Relaxed structures from a DFT study of the aqueous cleavage of the Ge-O bond of Ge(OH)3-OGe(OH)3 (a cluster model of GeO2) by HF; 3 further explicit waters

They can include metastable forms and fragments. Learned potentials proposed many of the starting structures.

The reactants' complex (1 F, 2 Ge, 13 H and 10 O atoms, singlet), relaxed in B3LYP-D4 in a continuum of water:
26
pbc="F F F"
O -1.21 -0.312 -2.579
Ge 0.428 -0.482 -1.948
O 1.537 -0.784 -3.294
O 0.505 -1.883 -0.865
O 0.964 0.998 -1.119
Ge 0.78 1.69 0.492
O 1.892 3.057 0.634
O 1.279 0.607 1.797
O -0.937 2.164 0.615
F -0.702 -0.825 2.813
O 2.611 -1.609 0.755
O -2.719 0.36 -0.409
O -1.615 -1.76 0.841
H -1.845 -0.055 -1.863
H 1.538 -0.069 -3.952
H 1.314 -1.859 -0.275
H 1.825 3.673 -0.114
H 0.522 0.108 2.202
H -1.166 2.546 1.479
H -3.644 0.648 -0.414
H 2.253 -0.819 1.221
H 2.703 -2.29 1.438
H -2.191 1.094 -0.011
H -1.13 -1.263 1.92
H -2.144 -1.037 0.41
H -0.848 -1.899 0.224

The products' complex (1 F, 2 Ge, 13 H and 10 O atoms, singlet), relaxed in B3LYP-D4 in a continuum of water:
26
pbc="F F F"
O -1.622 3.948 1.14
Ge -0.882 2.532 0.388
O -0.324 2.936 -1.242
O -2.119 1.28 0.467
O 0.507 1.865 1.323
Ge 0.544 -0.897 -1.521
O -1.045 -0.995 -0.656
O 1.024 0.705 -2.186
O 1.653 -2.298 -1.49
F -0.232 -1.414 -3.116
O -1.278 -2.282 1.79
O 1.415 -0.352 0.153
O 1.411 -2.112 2.048
H -1.089 4.754 1.035
H 0.19 2.175 -1.614
H -1.774 0.438 0.079
H -1.729 -1.322 -1.264
H 0.818 0.731 -3.135
H 1.478 -2.875 -2.251
H 1.82 -2.954 1.794
H -1.737 -1.683 2.399
H -1.254 -1.802 0.93
H 1.09 0.486 0.591
H 1.455 -1.069 0.878
H 1.249 2.489 1.399
H 0.433 -2.283 2.062

An intermediate (1 F, 2 Ge, 13 H and 10 O atoms, singlet), relaxed in B3LYP-D4 in a continuum of water:
26
pbc="F F F"
O 1.966 -1.89 -0.032
Ge 0.555 -1.581 0.989
O -0.966 -2.067 0.193
O 0.7 -2.511 2.488
O 0.496 0.082 1.569
Ge 0.351 1.707 0.852
O -0.802 2.81 1.659
O 1.178 2.069 -0.707
O -1.224 1.208 -0.28
F 1.778 2.353 1.821
O 1.811 -0.174 -2.143
O -0.835 -0.638 -2.162
O -2.97 -0.29 1.002
H 1.977 -1.306 -0.834
H -1.001 -1.706 -0.726
H 0.729 -3.469 2.333
H -0.348 3.298 2.364
H 2.019 2.519 -0.522
H -1.051 0.588 -1.047
H -1.941 0.75 0.258
H 2.493 -0.041 -2.818
H 1.675 0.697 -1.694
H 0.12 -0.551 -2.399
H -1.339 -0.635 -2.989
H -2.382 -1.067 0.86
H -2.99 -0.158 1.963

An intermediate (1 F, 2 Ge, 13 H and 10 O atoms, singlet), relaxed in B3LYP-D4 in a continuum of water:
26
pbc="F F F"
O 2.59 -1.528 -1.62
Ge 2.035 0.093 -1.154
O 2.942 0.704 0.238
O 2.428 1.273 -2.425
O 0.288 0.077 -0.838
Ge -0.784 -1.394 -0.319
O -2.265 -0.467 -0.79
O 0.04 -2.459 -1.527
O -0.153 -1.291 1.374
F -1.865 -2.838 0.193
O -2.807 1.748 0.695
O 1.056 0.914 2.287
O -0.312 2.174 0.5
H 1.79 -2.106 -1.669
H 2.378 0.776 1.043
H 2.163 0.97 -3.308
H -3.035 -1.054 -0.709
H -0.282 -3.371 -1.448
H -0.573 -1.96 1.938
H 0.156 1.871 1.346
H -2.73 0.937 0.129
H -1.332 2.115 0.652
H 0.602 0.048 2.108
H 1.135 1.009 3.248
H -3.356 2.37 0.193
H -0.106 1.389 -0.136

An intermediate (1 F, 2 Ge, 13 H and 10 O atoms, singlet), relaxed in B3LYP-D4 in a continuum of water:
26
pbc="F F F"
O 1.666 -0.276 -2.803
Ge 1.211 0.618 -1.348
O 2.409 0.505 -0.069
O 1.011 2.328 -1.746
O -0.381 -0.035 -0.778
Ge -0.898 -1.954 -0.46
O -2.378 -1.714 -1.429
O 0.665 -2.343 -1.249
O -0.925 -1.54 1.291
F -1.321 -3.708 -0.157
O 1.099 0 2.229
O -0.084 2.476 2.223
O -1.845 1.684 0.353
H 1.464 -1.219 -2.627
H 1.992 0.302 0.812
H 0.476 2.465 -2.546
H -2.401 -0.826 -1.818
H 0.821 -3.301 -1.268
H -1.17 -2.317 1.819
H -2.055 2.411 -0.254
H 0.374 -0.62 1.96
H 1.541 -0.404 2.991
H 0.562 3.102 1.861
H 0.404 1.621 2.302
H -1.236 2.072 1.041
H -1.002 0.674 -0.329
